Relaxed structures: Cu5Zn8 with Ni on 2 of 10 Cu sites

The cell and atoms relaxed within their starting symmetry. The learned potential PET-MAD chose the sites of any additives.

The crystal (Cu8Ni2Zn16), relaxed in r2SCAN:
{"group": "Fmm2", "cell": {"a": 12.307, "b": 12.331, "c": 8.712}, "sites": [["Cu", "4a", 0, 0, 0.3524], ["Cu", "4a", 0, 0, 0.6412], ["Cu", "8c", 0, 0.1725, 0.1732], ["Cu", "16e", 0.1762, 0.1794, 0.9983], ["Ni", "8d", 0.1724, 0, 0.8283], ["Zn", "8c", 0, 0.107, 0.8877], ["Zn", "8c", 0, 0.1867, 0.4664], ["Zn", "8d", 0.1095, 0, 0.1044], ["Zn", "8d", 0.1891, 0, 0.5392], ["Zn", "16e", 0.1408, 0.174, 0.6897], ["Zn", "16e", 0.1744, 0.1348, 0.314]]}
